Relaxed crystal structures

LiAg4Sb (Cmmm), relaxed in r2SCAN:
{"group": "Cmmm", "cell": {"a": 4.197, "b": 12.411, "c": 4.179}, "sites": [["Li", "2a", 0, 0, 0], ["Ag", "4i", 0, 0.3299, 0], ["Ag", "4j", 0, 0.1682, 0.5], ["Sb", "2c", 0.5, 0, 0.5]]}

Li2Ag5Cd (Pbam), relaxed in r2SCAN:
{"group": "Pbam", "cell": {"a": 5.737, "b": 11.468, "c": 4.121}, "sites": [["Li", "4g", 0.2394, 0.1293, 0], ["Ag", "2b", 0, 0, 0.5], ["Ag", "4g", 0.2482, 0.375, 0], ["Ag", "4h", 0.0043, 0.7507, 0.5], ["Cd", "2d", 0, 0.5, 0.5]]}

Li7Ag24 (P4/mmm), no spin, relaxed in r2SCAN:
{"group": "P4/mmm", "cell": {"a": 8.036, "c": 8.146}, "sites": [["Li", "2f", 0, 0.5, 0], ["Li", "1c", 0.5, 0.5, 0], ["Li", "4k", 0.2498, 0.2498, 0.5], ["Ag", "1b", 0, 0, 0.5], ["Ag", "2e", 0, 0.5, 0.5], ["Ag", "1d", 0.5, 0.5, 0.5], ["Ag", "4j", 0.2476, 0.2476, 0], ["Ag", "8s", 0.2482, 0, 0.2486], ["Ag", "8t", 0.2494, 0.5, 0.2491]]}

Li2Ag6Al (P42/mnm), relaxed in r2SCAN:
{"group": "P4_2/mnm", "cell": {"a": 8.304, "c": 4.224}, "sites": [["Li", "4f", 0.3092, 0.3092, 0], ["Ag", "4g", 0.3623, 0.6377, 0], ["Ag", "8i", 0.0192, 0.6719, 0], ["Al", "2a", 0, 0, 0]]}

Li3MgAg6 (P21/m), relaxed in r2SCAN:
{"group": "P2_1/m", "cell": {"a": 8.278, "b": 4.315, "c": 9.262, "beta": 98.75}, "sites": [["Li", "2e", 0.0508, 0.25, 0.3947], ["Li", "2e", 0.2478, 0.25, 0.9813], ["Li", "2e", 0.8462, 0.25, 0.8131], ["Mg", "2e", 0.4406, 0.25, 0.6045], ["Ag", "2e", 0.1233, 0.25, 0.6885], ["Ag", "2e", 0.3406, 0.25, 0.2868], ["Ag", "2e", 0.5532, 0.25, 0.9074], ["Ag", "2e", 0.6614, 0.25, 0.2101], ["Ag", "2e", 0.7658, 0.25, 0.5194], ["Ag", "2e", 0.9637, 0.25, 0.1021]]}

Li3MgAg6 (P4mm), relaxed in r2SCAN:
{"group": "P4mm", "cell": {"a": 3.251, "c": 15.556}, "sites": [["Ag", "1a", 0, 0, 0], ["Li", "1a", 0, 0, 0.2], ["Mg", "1a", 0, 0, 0.4046], ["Li", "1a", 0, 0, 0.6075], ["Li", "1a", 0, 0, 0.801], ["Ag", "1b", 0.5, 0.5, 0.1066], ["Ag", "1b", 0.5, 0.5, 0.2963], ["Ag", "1b", 0.5, 0.5, 0.5131], ["Ag", "1b", 0.5, 0.5, 0.7039], ["Ag", "1b", 0.5, 0.5, 0.8933]]}

Li4Ag4In (I4/mmm), relaxed in r2SCAN:
{"group": "I4/mmm", "cell": {"a": 8.552, "c": 4.156}, "sites": [["Li", "8h", 0.3307, 0.3307, 0], ["Ag", "8i", 0.3342, 0, 0], ["In", "2a", 0, 0, 0]]}

Li4Ag4In (P-3m1), relaxed in r2SCAN:
{"group": "P-3m1", "cell": {"a": 4.506, "c": 8.355}, "sites": [["In", "1a", 0, 0, 0], ["Li", "2d", "1/3", "2/3", 0.115], ["Ag", "2d", "1/3", "2/3", 0.7799], ["Li", "2c", 0, 0, 0.3375], ["Ag", "2d", "1/3", "2/3", 0.4376]]}

Li7Ag24 (Amm2), no spin, relaxed in r2SCAN:
{"group": "Amm2", "cell": {"a": 8.153, "b": 11.395, "c": 11.362}, "sites": [["Li", "2a", 0, 0, 0], ["Li", "2a", 0, 0, 0.4993], ["Li", "2b", 0.5, 0, 0.2445], ["Li", "4d", 0, 0.25, 0.2498], ["Li", "4e", 0.5, 0.2423, 0.999], ["Ag", "2a", 0, 0, 0.2511], ["Ag", "2a", 0, 0, 0.7481], ["Ag", "2b", 0.5, 0, 0.4978], ["Ag", "2b", 0.5, 0, 0.7553], ["Ag", "4d", 0, 0.2494, 0.4989], ["Ag", "4e", 0.5, 0.2478, 0.2489], ["Ag", "8f", 0.2484, 0.1239, 0.8769], ["Ag", "8f", 0.2486, 0.1233, 0.1237], ["Ag", "8f", 0.2497, 0.1265, 0.6239], ["Ag", "8f", 0.2516, 0.1254, 0.3739]]}
